Relaxed point defects in PtSn2HfPb2O12 (P2/c)

Each is one defect in a periodic cell, named by the atoms that it adds and removes. Nearby atoms may have rearranged, and its site needn't be the most stable one. Unless it was free, the lattice is the bulk crystal's, which may come from another functional.

O in place of one Pt atom (Hf8O97Pb16Pt7Sn16, charge -2), loosely relaxed in r2SCAN:
144
Lattice="9.6699 -5.7851 -0.0147 9.6699 5.7851 -0.0147 -0.5813 0 15.9308" pbc="T T T"
O 3.723 -0.543 0.299
O 13.343 -0.546 0.255
O 18.188 -0.549 0.287
O 8.407 -3.528 0.365
O 13.269 -3.526 0.411
O 8.629 -0.625 0.404
O 8.429 2.289 0.402
O 13.234 2.273 0.412
Sn 4.828 0.936 1.327
Sn 14.401 0.902 1.326
Sn 9.562 -4.83 1.36
Pb 7.188 -1.916 1.353
Pb 12.098 -1.901 1.352
Sn 9.564 0.938 1.419
Pb 7.24 3.879 1.392
Pb 12.066 3.912 1.362
O 10.958 -3.631 2.217
O 15.374 -0.707 2.235
O 10.955 2.147 2.236
O 15.658 2.133 2.201
O 5.763 -0.644 2.309
O 6.092 2.179 2.274
O 10.582 5.159 2.291
O 10.903 -0.565 2.694
O 8.207 -2.556 2.982
O 3.595 0.503 2.996
O 18.058 0.503 3.033
O 8.392 0.665 2.961
O 13.239 -2.389 3.112
O 13.289 0.543 3.074
O 13.158 3.464 3.141
O 8.343 3.472 3.182
O 10.12 -1.406 3.651
Hf 12.018 -4.014 3.923
Hf 7.098 -3.858 3.946
Pt 4.666 -0.906 3.967
Pt 14.377 -0.929 3.954
Hf 7.191 1.734 4.004
Hf 11.902 1.785 4.021
Pt 9.516 4.903 3.967
O 10.953 -2.16 4.532
O 5.877 -2.297 4.796
O 5.898 3.461 4.78
O 10.757 3.517 4.763
O 15.455 0.523 4.856
O 0.91 0.628 4.853
O 5.681 0.601 4.867
O 10.821 0.706 5.188
O 3.518 -0.545 5.592
O 8.248 -0.395 5.622
O 8.134 -3.553 5.696
O 12.877 -3.545 5.69
O 13.382 -0.646 5.667
O 8.136 2.292 5.723
O 13.061 2.286 5.671
O 8.464 5.187 5.651
Sn 9.43 -4.805 6.586
Pb 7.045 -1.748 6.554
Pb 11.792 -1.708 6.564
Sn 4.557 0.987 6.597
Sn 9.407 0.951 6.573
Sn 14.313 1 6.569
Pb 11.814 3.904 6.582
Pb 6.965 3.957 6.559
O 10.63 -3.418 7.428
O 5.837 -3.428 7.474
O 5.763 2.326 7.499
O 0.847 -0.492 7.639
O 5.607 -0.51 7.62
O 10.569 2.347 7.564
O 10.462 -0.504 7.699
O 15.38 -0.465 7.652
O 13.099 0.578 8.233
O 3.4 0.584 8.283
O 8.271 0.605 8.348
O 17.968 0.598 8.27
O 8.093 -2.238 8.428
O 12.914 -2.223 8.384
O 12.922 3.525 8.415
O 8.05 3.571 8.42
Pb 6.917 -3.892 9.272
Pb 11.735 -3.872 9.261
Sn 4.476 -0.922 9.288
Sn 9.287 -0.922 9.337
Sn 14.157 -0.915 9.265
Pb 6.907 1.899 9.294
Pb 11.729 1.859 9.286
Sn 9.333 4.854 9.273
O 5.784 -2.175 10.207
O 10.605 -2.194 10.221
O 5.774 3.607 10.211
O 10.61 3.595 10.219
O 0.669 0.62 10.28
O 5.464 0.637 10.266
O 10.334 0.591 10.334
O 15.145 0.637 10.255
O 3.313 -0.583 11.042
O 12.98 -0.579 11.008
O 17.829 -0.577 11.003
O 8.004 -3.501 11.118
O 12.832 -3.488 11.109
O 8.138 -0.58 11.078
O 8.002 2.289 11.144
O 12.83 2.281 11.107
Pt 9.235 -4.906 11.925
Hf 6.803 -1.898 11.946
Hf 11.645 -1.874 11.939
Pt 4.386 0.887 11.935
Pt 14.049 0.879 11.919
Hf 6.826 3.913 11.925
Hf 11.649 3.902 11.934
Pt 9.221 0.879 11.972
O 5.588 -3.498 12.754
O 10.435 -3.494 12.756
O 5.472 -0.576 12.836
O 15.142 -0.577 12.82
O 5.596 2.302 12.751
O 10.43 2.288 12.777
O 0.648 -0.573 12.86
O 10.305 -0.576 12.883
O 3.316 0.605 13.609
O 12.945 0.576 13.567
O 17.811 0.592 13.563
O 7.823 -2.192 13.678
O 12.66 -2.221 13.659
O 8.157 0.619 13.654
O 7.827 3.598 13.662
O 12.663 3.567 13.658
Pb 6.686 -3.96 14.555
Pb 11.523 -3.957 14.57
Sn 4.303 -0.965 14.573
Sn 9.132 -0.963 14.621
Sn 13.976 -0.968 14.553
Pb 11.511 1.827 14.589
Pb 6.693 1.878 14.566
Sn 9.137 4.834 14.59
O 5.527 -2.292 15.448
O 10.371 -2.297 15.481
O 5.516 3.493 15.476
O 10.369 3.512 15.465
O 0.512 0.538 15.626
O 5.411 0.506 15.594
O 15.002 0.532 15.56
O 10.2 0.507 15.69

O in place of one Pt atom (Hf8O97Pb16Pt7Sn16, charge -4), loosely relaxed in r2SCAN:
144
Lattice="9.6699 -5.7851 -0.0147 9.6699 5.7851 -0.0147 -0.5813 0 15.9308" pbc="T T T"
O 8.597 -0.562 0.216
O 3.651 -0.492 0.263
O 13.367 -0.548 0.29
O 18.171 -0.533 0.279
O 8.414 -3.508 0.391
O 13.226 -3.457 0.448
O 8.465 2.308 0.354
O 13.224 2.277 0.439
Sn 9.706 0.93 1.241
Sn 14.415 0.912 1.341
Pb 7.219 3.873 1.347
Sn 9.579 -4.827 1.362
Pb 7.27 -1.813 1.371
Pb 11.972 -1.816 1.41
Sn 4.736 0.96 1.364
Pb 12.081 3.933 1.389
O 6.029 -3.637 2.197
O 10.958 -3.638 2.214
O 5.643 -0.709 2.231
O 6 2.243 2.244
O 10.887 2.246 2.245
O 15.43 -0.662 2.267
O 10.804 -0.382 2.287
O 10.539 5.122 2.254
O 8.083 0.626 2.493
O 8.266 -2.47 3.021
O 3.578 0.503 3.059
O 18.106 0.512 3.06
O 13.314 0.551 3.108
O 13.178 -2.33 3.15
O 8.32 3.448 3.157
O 13.131 3.454 3.173
Hf 7.138 -3.842 3.904
O 8.608 0.442 3.872
Hf 11.965 -3.864 4.036
Pt 4.676 -0.924 3.972
Pt 14.399 -0.923 3.976
Hf 11.837 1.689 3.989
Hf 7.152 1.826 3.96
Pt 9.532 4.853 3.964
O 10.792 -2.481 4.822
O 5.904 -2.317 4.788
O 10.71 3.416 4.769
O 5.933 3.461 4.797
O 0.976 0.488 4.876
O 5.794 0.523 4.877
O 15.497 0.516 4.861
O 10.916 0.557 5.279
O 13.028 2.222 5.629
O 8.08 -3.673 5.707
O 13.018 -3.649 5.719
O 3.663 -0.676 5.683
O 13.44 -0.733 5.721
O 8.541 5.082 5.689
O 8.066 2.172 5.79
O 8.697 -0.818 6.027
Pb 11.635 -1.657 6.464
Sn 14.323 0.979 6.539
Pb 11.832 3.887 6.546
Sn 9.478 -4.823 6.555
Pb 7.047 -1.821 6.57
Sn 4.64 0.939 6.605
Sn 9.443 0.935 6.611
Pb 6.987 3.935 6.601
O 5.824 -3.443 7.482
O 10.595 -3.429 7.486
O 5.781 2.322 7.548
O 10.574 2.372 7.548
O 0.908 -0.49 7.646
O 5.698 -0.51 7.671
O 15.424 -0.463 7.665
O 10.646 -0.391 7.863
O 12.883 -2.197 8.328
O 3.465 0.572 8.304
O 13.195 0.63 8.258
O 17.995 0.575 8.25
O 8.312 0.612 8.382
O 12.928 3.516 8.401
O 8.083 3.562 8.449
O 8.076 -2.27 8.5
Pb 11.768 -3.869 9.212
Sn 14.154 -0.949 9.233
Pb 6.931 -3.942 9.27
Sn 4.49 -0.95 9.287
Sn 9.318 -0.947 9.324
Pb 11.743 1.828 9.259
Pb 6.924 1.877 9.312
Sn 9.369 4.865 9.262
O 5.763 -2.225 10.214
O 10.613 -2.221 10.228
O 5.773 3.586 10.213
O 10.631 3.589 10.197
O 0.702 0.615 10.291
O 5.511 0.586 10.299
O 10.358 0.594 10.333
O 15.192 0.573 10.278
O 3.332 -0.596 11.04
O 12.994 -0.591 10.992
O 17.845 -0.577 10.994
O 8.004 -3.516 11.124
O 12.855 -3.502 11.084
O 8.15 -0.582 11.056
O 8.012 2.305 11.145
O 12.843 2.273 11.093
Pt 9.246 -4.911 11.928
Hf 6.802 -1.897 11.918
Hf 11.67 -1.904 11.916
Pt 4.397 0.877 11.935
Pt 9.229 0.886 11.94
Pt 14.063 0.866 11.91
Hf 6.825 3.934 11.922
Hf 11.65 3.902 11.906
O 5.605 2.297 12.743
O 10.447 2.307 12.737
O 5.593 -3.505 12.759
O 10.457 -3.505 12.761
O 5.477 -0.58 12.85
O 10.309 -0.599 12.8
O 15.136 -0.586 12.831
O 0.654 -0.584 12.856
O 17.787 0.579 13.549
O 7.832 -2.233 13.628
O 3.311 0.624 13.607
O 8.1 0.577 13.563
O 12.948 0.591 13.555
O 7.837 3.589 13.645
O 12.695 3.595 13.64
O 12.673 -2.21 13.653
Sn 9.151 -0.978 14.512
Pb 11.568 1.901 14.549
Pb 6.695 -3.933 14.579
Pb 11.534 -3.925 14.605
Sn 13.956 -0.95 14.573
Sn 4.313 -0.93 14.594
Pb 6.701 1.854 14.557
Sn 9.131 4.835 14.585
O 10.366 -2.269 15.439
O 10.202 0.577 15.446
O 5.528 3.506 15.436
O 5.55 -2.244 15.47
O 10.389 3.537 15.457
O 0.481 0.562 15.6
O 5.358 0.562 15.619
O 14.996 0.557 15.556

O in place of one Pt atom (Hf8O97Pb16Pt7Sn16, charge -3, atomic moments summing to 0.9 μB), loosely relaxed in r2SCAN:
144
Lattice="9.6699 -5.7851 -0.0147 9.6699 5.7851 -0.0147 -0.5813 0 15.9308" pbc="T T T"
O 8.599 -0.568 0.245
O 13.372 -0.554 0.278
O 18.192 -0.555 0.283
O 3.671 -0.508 0.28
O 8.414 -3.528 0.375
O 13.229 -3.464 0.445
O 8.439 2.261 0.407
O 13.215 2.267 0.439
Sn 9.735 0.918 1.211
Pb 7.237 -1.871 1.339
Sn 14.416 0.905 1.328
Sn 9.586 -4.833 1.353
Pb 11.978 -1.815 1.399
Sn 4.744 0.964 1.365
Pb 7.222 3.885 1.35
Pb 12.068 3.933 1.377
O 6.023 -3.638 2.195
O 10.944 -3.622 2.213
O 10.867 2.252 2.24
O 5.698 -0.663 2.252
O 15.431 -0.661 2.267
O 10.803 -0.386 2.279
O 6.023 2.241 2.257
O 10.56 5.143 2.273
O 8.113 0.621 2.636
O 8.234 -2.429 3.025
O 18.1 0.527 3.048
O 13.173 -2.317 3.145
O 3.591 0.532 3.064
O 13.314 0.558 3.092
O 8.311 3.457 3.172
O 13.139 3.479 3.16
Hf 7.138 -3.833 3.909
O 8.721 0.493 3.895
Hf 11.941 -3.85 4.022
Pt 4.682 -0.903 3.966
Pt 14.39 -0.904 3.968
Hf 11.861 1.735 3.978
Hf 7.087 1.91 4.019
Pt 9.528 4.875 3.967
O 10.799 -2.46 4.847
O 5.893 -2.311 4.788
O 5.92 3.483 4.813
O 10.718 3.458 4.769
O 0.962 0.512 4.878
O 5.796 0.546 4.873
O 15.482 0.536 4.861
O 10.842 0.657 5.206
O 13.026 2.239 5.643
O 8.092 -3.642 5.711
O 13.026 -3.633 5.72
O 3.652 -0.657 5.671
O 13.393 -0.679 5.687
O 8.506 5.121 5.673
O 8.509 -0.662 5.82
O 8.078 2.224 5.797
Pb 11.727 -1.759 6.507
Sn 14.309 0.982 6.548
Sn 9.471 -4.823 6.568
Pb 7.026 -1.831 6.574
Sn 4.631 0.935 6.615
Sn 9.443 0.942 6.618
Pb 11.833 3.891 6.553
Pb 7.001 3.955 6.63
O 5.816 -3.454 7.496
O 10.615 -3.469 7.512
O 5.793 2.314 7.541
O 0.887 -0.51 7.646
O 10.588 2.352 7.564
O 5.693 -0.515 7.672
O 15.398 -0.476 7.659
O 10.564 -0.474 7.761
O 3.459 0.557 8.308
O 13.153 0.59 8.25
O 17.977 0.555 8.251
O 12.903 -2.227 8.355
O 8.302 0.582 8.359
O 12.939 3.508 8.403
O 8.098 -2.275 8.456
O 8.092 3.542 8.461
Pb 11.771 -3.901 9.244
Pb 6.938 -3.941 9.274
Sn 4.493 -0.956 9.294
Sn 9.327 -0.958 9.32
Sn 14.157 -0.951 9.251
Pb 11.761 1.842 9.276
Pb 6.927 1.86 9.309
Sn 9.366 4.853 9.273
O 5.783 -2.222 10.211
O 10.625 -2.225 10.224
O 5.781 3.582 10.215
O 10.638 3.587 10.205
O 0.69 0.606 10.295
O 5.513 0.58 10.304
O 10.361 0.587 10.313
O 15.18 0.585 10.265
O 3.331 -0.594 11.041
O 8.157 -0.589 11.046
O 12.997 -0.595 11.001
O 17.842 -0.584 11.002
O 8.012 -3.516 11.119
O 12.862 -3.507 11.093
O 8.019 2.292 11.137
O 12.856 2.276 11.103
Pt 9.244 -4.918 11.93
Hf 6.806 -1.891 11.922
Hf 11.67 -1.907 11.922
Pt 4.401 0.872 11.94
Pt 9.237 0.876 11.934
Pt 14.071 0.861 11.912
Hf 6.829 3.912 11.925
Hf 11.653 3.903 11.914
O 5.61 2.288 12.75
O 10.455 2.296 12.733
O 5.601 -3.509 12.751
O 10.458 -3.51 12.759
O 10.311 -0.608 12.8
O 15.148 -0.591 12.828
O 0.654 -0.588 12.857
O 5.478 -0.585 12.853
O 7.83 -2.239 13.632
O 3.311 0.617 13.608
O 8.102 0.566 13.556
O 12.966 0.585 13.559
O 17.799 0.571 13.556
O 12.695 3.593 13.645
O 12.679 -2.217 13.653
O 7.842 3.574 13.656
Sn 9.146 -0.986 14.515
Pb 11.583 1.891 14.54
Pb 6.696 -3.955 14.561
Pb 11.535 -3.927 14.602
Sn 13.969 -0.964 14.569
Sn 4.312 -0.931 14.595
Pb 6.708 1.843 14.563
Sn 9.141 4.825 14.582
O 10.361 -2.279 15.436
O 10.21 0.565 15.427
O 5.537 3.492 15.444
O 5.539 -2.267 15.451
O 10.38 3.511 15.455
O 0.501 0.543 15.605
O 15.014 0.538 15.558
O 5.364 0.553 15.62

O in place of one Sn atom (Hf8O97Pb16Pt8Sn15, charge -2), loosely relaxed in r2SCAN:
144
Lattice="9.6699 -5.7851 -0.0147 9.6699 5.7851 -0.0147 -0.5813 0 15.9308" pbc="T T T"
O 3.635 -0.211 0.184
O 13.392 -0.587 0.323
O 18.124 -0.497 0.273
O 3.565 2.137 0.33
O 8.76 -0.651 0.436
O 8.509 2.32 0.376
O 8.349 -3.436 0.483
O 13.24 2.342 0.502
O 4.231 0.95 0.819
Sn 9.535 -4.802 1.344
Sn 14.458 0.96 1.331
Pb 12.027 -1.876 1.371
Pb 7.099 -1.675 1.353
Sn 9.646 0.983 1.352
Pb 7.212 3.871 1.361
Pb 12.146 4.083 1.474
O 6.095 -3.592 2.241
O 10.923 -3.611 2.222
O 10.956 2.238 2.239
O 6.216 2.255 2.215
O 10.448 5.117 2.227
O 5.582 -0.625 2.298
O 15.449 -0.592 2.289
O 10.716 -0.526 2.405
O 8.448 0.559 3.047
O 8.321 -2.278 3.139
O 13.288 0.567 3.056
O 18.107 0.587 3.09
O 13.162 -2.316 3.151
O 13.206 3.404 3.206
O 8.344 3.508 3.18
O 3.319 0.292 3.27
Hf 11.99 -3.98 3.943
Hf 7.121 -3.851 3.944
Pt 14.371 -0.887 3.946
Hf 7.022 1.836 3.891
Pt 4.661 -0.936 4.004
Pt 9.522 -0.883 3.978
Hf 11.922 1.821 3.951
Pt 9.523 4.9 3.98
O 5.952 -2.286 4.791
O 10.708 -2.301 4.8
O 5.881 3.48 4.78
O 10.746 3.486 4.762
O 0.929 0.595 4.921
O 5.718 0.557 4.882
O 10.603 0.562 4.911
O 15.458 0.573 4.856
O 8.418 -0.609 5.634
O 13.297 -0.638 5.631
O 8.102 -3.603 5.737
O 12.946 -3.617 5.71
O 8.101 2.191 5.686
O 12.929 2.162 5.7
O 8.497 5.133 5.685
O 3.693 -0.729 5.773
Sn 9.443 -4.827 6.605
Pb 6.988 -1.854 6.607
Pb 11.814 -1.862 6.572
Sn 4.6 0.933 6.62
Sn 14.28 0.942 6.571
Sn 9.409 0.963 6.596
Pb 6.994 3.904 6.564
Pb 11.8 3.918 6.585
O 5.783 -3.487 7.506
O 10.634 -3.487 7.521
O 5.795 2.292 7.51
O 10.624 2.292 7.51
O 10.494 -0.526 7.628
O 15.359 -0.53 7.62
O 0.847 -0.523 7.673
O 5.704 -0.516 7.681
O 3.424 0.538 8.291
O 8.269 0.547 8.285
O 13.113 0.544 8.26
O 17.942 0.545 8.27
O 8.107 -2.281 8.419
O 12.938 -2.271 8.397
O 8.105 3.504 8.402
O 12.932 3.497 8.412
Pb 6.919 -3.938 9.285
Pb 11.768 -3.931 9.301
Sn 4.487 -0.961 9.302
Sn 9.332 -0.946 9.291
Sn 14.172 -0.949 9.274
Pb 6.933 1.866 9.303
Pb 11.777 1.854 9.298
Sn 9.325 4.826 9.293
O 5.81 -2.206 10.199
O 10.637 -2.199 10.194
O 5.463 0.63 10.226
O 5.808 3.595 10.205
O 10.638 3.586 10.21
O 0.654 0.598 10.29
O 10.345 0.601 10.273
O 15.16 0.607 10.268
O 3.308 -0.563 11.03
O 8.178 -0.582 11.04
O 12.988 -0.553 11.004
O 17.834 -0.607 11.017
O 8.018 -3.524 11.101
O 12.855 -3.473 11.114
O 8.042 2.289 11.115
O 12.869 2.308 11.125
Pt 9.222 -4.922 11.928
Hf 6.853 -1.921 11.931
Hf 11.664 -1.839 11.913
Pt 4.418 0.899 11.902
Pt 9.257 0.884 11.946
Pt 14.074 0.889 11.936
Hf 11.657 3.905 11.939
Hf 6.817 3.888 11.958
O 10.403 -3.476 12.693
O 5.498 -0.6 12.715
O 5.644 2.286 12.714
O 5.63 -3.502 12.769
O 10.326 -0.579 12.843
O 15.131 -0.592 12.822
O 10.47 2.31 12.767
O 0.675 -0.534 12.89
O 12.648 -2.197 13.636
O 8.199 0.64 13.615
O 12.962 0.63 13.594
O 17.784 0.592 13.568
O 3.463 0.72 13.642
O 7.828 -2.175 13.7
O 3.024 -2.102 13.694
O 7.857 3.573 13.667
Pb 11.471 -3.991 14.45
Sn 4.45 -0.905 14.521
Pb 6.706 -3.925 14.621
Sn 13.958 -0.958 14.56
Sn 9.169 -0.925 14.598
Pb 6.672 1.838 14.595
Pb 11.566 1.942 14.623
Sn 9.114 4.832 14.614
O 10.425 -2.288 15.426
O 5.534 3.507 15.413
O 5.406 -2.388 15.499
O 5.799 0.205 15.468
O 10.469 3.637 15.502
O 10.109 -5.178 15.582
O 14.992 0.542 15.566
O 10.261 0.57 15.606

O in place of one Sn atom (Hf8O97Pb16Pt8Sn15, charge -1, atomic moments summing to 0.9 μB), loosely relaxed in r2SCAN:
144
Lattice="9.6699 -5.7851 -0.0147 9.6699 5.7851 -0.0147 -0.5813 0 15.9308" pbc="T T T"
O 13.418 -0.604 0.334
O 18.152 -0.513 0.282
O 3.674 -0.292 0.256
O 8.756 -0.653 0.416
O 3.561 2.066 0.374
O 8.495 2.306 0.381
O 8.358 -3.453 0.465
O 13.233 2.327 0.485
O 4.234 0.903 0.876
Sn 9.555 -4.805 1.332
Pb 7.119 -1.702 1.305
Sn 9.647 0.976 1.339
Sn 14.465 0.966 1.326
Pb 12.032 -1.864 1.369
Pb 7.204 3.877 1.357
Pb 12.078 4.01 1.437
O 10.921 -3.593 2.219
O 6.086 -3.542 2.23
O 10.95 2.233 2.245
O 6.19 2.282 2.222
O 15.48 -0.548 2.314
O 10.507 5.162 2.26
O 10.707 -0.529 2.393
O 5.831 -0.519 2.503
O 8.468 0.582 3.044
O 13.288 0.585 3.049
O 8.303 -2.247 3.131
O 18.117 0.61 3.08
O 13.158 -2.3 3.155
O 13.216 3.448 3.169
O 8.345 3.522 3.17
O 3.368 0.344 3.307
Hf 7.107 -3.864 3.94
Pt 14.369 -0.872 3.948
Hf 7.02 1.838 3.88
Hf 11.964 -3.931 3.958
Pt 4.679 -0.886 4
Pt 9.515 -0.871 3.968
Hf 11.93 1.83 3.966
Pt 9.522 4.914 3.979
O 10.704 -2.286 4.796
O 5.934 -2.247 4.776
O 5.88 3.493 4.776
O 10.752 3.501 4.755
O 0.935 0.6 4.919
O 5.708 0.591 4.916
O 10.6 0.569 4.9
O 15.442 0.598 4.853
O 8.396 -0.59 5.612
O 13.275 -0.62 5.619
O 8.099 -3.578 5.712
O 12.933 -3.606 5.719
O 8.102 2.203 5.672
O 12.939 2.181 5.695
O 8.466 5.164 5.66
O 3.694 -0.734 5.75
Sn 9.429 -4.818 6.601
Pb 11.81 -1.852 6.583
Pb 6.99 -1.843 6.614
Sn 4.582 0.947 6.638
Sn 14.269 0.943 6.58
Sn 9.398 0.968 6.591
Pb 6.992 3.903 6.561
Pb 11.792 3.919 6.591
O 5.788 -3.486 7.493
O 10.626 -3.484 7.515
O 5.791 2.295 7.516
O 10.627 2.286 7.5
O 10.477 -0.528 7.616
O 15.346 -0.535 7.612
O 0.829 -0.525 7.657
O 5.686 -0.519 7.675
O 3.404 0.524 8.288
O 8.256 0.541 8.275
O 13.099 0.534 8.258
O 17.931 0.543 8.261
O 8.108 -2.286 8.415
O 12.937 -2.28 8.399
O 8.106 3.498 8.394
O 12.933 3.49 8.404
Pb 6.915 -3.938 9.283
Pb 11.757 -3.929 9.299
Sn 4.482 -0.966 9.305
Sn 14.172 -0.955 9.275
Sn 9.327 -0.946 9.288
Pb 6.93 1.862 9.303
Pb 11.77 1.852 9.297
Sn 9.318 4.826 9.288
O 5.809 -2.208 10.198
O 10.637 -2.195 10.193
O 5.453 0.629 10.229
O 5.808 3.59 10.207
O 10.638 3.588 10.202
O 0.648 0.598 10.282
O 10.331 0.606 10.264
O 15.152 0.609 10.259
O 3.308 -0.569 11.034
O 8.173 -0.584 11.038
O 12.99 -0.561 11.006
O 17.831 -0.61 11.014
O 8.016 -3.527 11.101
O 12.852 -3.484 11.116
O 8.038 2.282 11.115
O 12.866 2.301 11.123
Pt 9.222 -4.926 11.921
Hf 6.854 -1.923 11.927
Hf 11.669 -1.851 11.912
Pt 4.416 0.892 11.91
Pt 9.253 0.879 11.943
Pt 14.074 0.883 11.932
Hf 11.655 3.901 11.932
Hf 6.82 3.879 11.958
O 10.403 -3.482 12.695
O 5.502 -0.602 12.728
O 5.641 2.276 12.725
O 5.625 -3.504 12.767
O 10.331 -0.582 12.838
O 15.137 -0.594 12.821
O 10.465 2.303 12.759
O 0.673 -0.542 12.882
O 12.645 -2.207 13.649
O 8.205 0.629 13.622
O 12.975 0.617 13.595
O 17.792 0.583 13.564
O 7.827 -2.185 13.701
O 3.463 0.707 13.656
O 7.85 3.561 13.671
O 12.684 3.672 13.684
Pb 11.476 -3.999 14.45
Sn 4.443 -0.921 14.517
Pb 6.709 -3.944 14.602
Sn 13.969 -0.969 14.556
Sn 9.18 -0.943 14.586
Pb 6.67 1.814 14.599
Pb 11.564 1.913 14.596
Sn 9.115 4.823 14.599
O 10.43 -2.307 15.435
O 5.531 3.49 15.417
O 5.403 -2.403 15.5
O 5.764 0.199 15.507
O 10.44 3.592 15.487
O 10.276 0.544 15.61
O 15.009 0.529 15.572
O 0.469 0.574 15.598

Hf in place of one O atom (Hf9O95Pb16Pt8Sn16, charge +2), loosely relaxed in r2SCAN:
144
Lattice="9.6699 -5.7851 -0.0147 9.6699 5.7851 -0.0147 -0.5813 0 15.9308" pbc="T T T"
O 15.642 0.152 -0.022
O 8.638 -3.535 0.311
O 13.221 -0.491 0.281
O 3.639 -0.389 0.268
O 8.542 -0.37 0.279
O 8.832 5.283 0.262
O 8.474 2.436 0.376
O 13.369 -3.372 0.539
O 13.345 2.335 0.464
Pb 7.277 -1.816 1.325
Pb 7.207 4.015 1.313
Pb 12.052 -1.839 1.39
Sn 14.391 0.891 1.42
Sn 4.832 0.993 1.416
Sn 9.566 1.081 1.411
Pb 12.141 3.948 1.421
Sn 9.497 -4.838 1.557
O 6.168 -3.657 2.187
O 10.979 -3.638 2.16
O 6.182 2.203 2.24
O 5.722 -0.672 2.276
O 10.546 -0.61 2.257
O 10.957 2.251 2.273
O 15.338 -0.714 2.363
O 0.984 -0.573 2.377
O 8.354 -2.344 3.099
O 13.218 0.527 3.105
O 18.008 0.503 3.117
O 3.611 0.551 3.081
O 8.416 0.571 3.079
O 8.336 3.49 3.133
O 13.125 -2.328 3.209
O 13.206 3.454 3.19
Pt 9.511 -0.901 3.949
Hf 7.003 -3.885 4.023
Hf 11.944 -3.938 3.991
Pt 4.703 -0.885 3.988
Pt 14.314 -0.922 4.03
Hf 7.103 1.911 4.008
Hf 11.92 1.862 4.027
Pt 9.514 4.873 4.004
O 10.713 -2.322 4.747
O 5.921 -2.278 4.795
O 5.882 3.48 4.826
O 10.748 3.497 4.791
O 0.909 0.566 4.904
O 5.765 0.59 4.864
O 10.576 0.556 4.863
O 15.392 0.565 4.89
O 3.599 -0.596 5.63
O 8.44 -0.636 5.624
O 8.423 5.147 5.648
O 8.114 -3.594 5.695
O 12.938 -3.595 5.698
O 13.219 -0.603 5.676
O 8.132 2.207 5.722
O 12.958 2.208 5.72
Sn 9.409 -4.844 6.611
Pb 7.025 -1.864 6.646
Pb 11.783 -1.874 6.588
Sn 9.42 0.934 6.607
Sn 14.245 0.944 6.637
Sn 4.598 0.958 6.6
Pb 6.977 3.931 6.639
Pb 11.834 3.952 6.607
O 5.818 -3.513 7.501
O 10.62 -3.509 7.489
O 5.803 2.279 7.496
O 10.633 2.288 7.465
O 15.303 -0.553 7.64
O 0.819 -0.543 7.642
O 5.663 -0.537 7.599
O 10.497 -0.544 7.633
O 17.891 0.471 8.238
O 3.405 0.515 8.252
O 8.252 0.47 8.251
O 13.064 0.504 8.278
O 8.154 -2.354 8.416
O 12.922 -2.333 8.38
O 8.115 3.442 8.399
O 12.957 3.467 8.383
Pb 6.926 -3.982 9.301
Pb 11.75 -3.949 9.284
Sn 4.489 -0.959 9.252
Sn 9.344 -0.994 9.305
Sn 14.103 -1.003 9.284
Pb 6.94 1.794 9.27
Pb 11.739 1.838 9.252
Sn 9.316 4.777 9.273
O 5.873 -2.158 10.089
O 10.646 -2.237 10.224
O 0.612 0.578 10.227
O 5.485 0.589 10.231
O 10.343 0.586 10.245
O 15.106 0.562 10.232
O 5.76 3.53 10.154
O 10.655 3.566 10.18
O 3.366 -0.613 11.016
O 8.182 -0.559 11.012
O 17.836 -0.65 11.009
O 8.02 -3.56 11.138
O 12.801 -3.579 11.148
O 13 -0.692 11.083
O 12.823 2.229 11.084
O 8.022 2.292 11.068
Pt 9.253 -4.991 11.896
Hf 6.774 -1.892 11.86
Pt 14.054 0.849 11.891
Pt 4.44 0.852 11.912
Pt 9.268 0.928 11.883
Hf 6.737 3.862 11.863
Hf 11.723 3.862 11.875
Hf 11.66 -1.968 11.99
O 5.485 -3.358 12.481
O 5.588 2.284 12.726
O 10.295 -3.471 12.789
O 0.69 -0.645 12.827
O 5.584 -0.538 12.849
O 10.449 2.338 12.786
O 15.161 -0.582 12.857
O 10.407 -0.465 12.855
O 8.167 0.811 13.545
O 7.927 -1.962 13.649
O 3.449 0.603 13.599
O 7.731 3.563 13.619
O 12.756 3.607 13.64
O 8.372 -5.181 13.706
O 12.599 -2.281 13.734
O 13.241 0.748 13.751
Hf 9.003 -3.367 14.392
Pb 15.792 1.614 14.468
Sn 9.134 4.593 14.458
Sn 13.893 -1.077 14.627
Sn 4.391 -0.93 14.575
Sn 9.235 -0.499 14.588
Pb 6.639 1.849 14.575
Pb 11.658 1.94 14.568
Pb 2.007 1.434 14.871
O 10.224 -2.096 15.366
O 10.565 3.691 15.441
O 5.54 -2.239 15.528
O 5.504 3.412 15.473
O 5.387 0.535 15.662
O 10.246 0.818 15.691
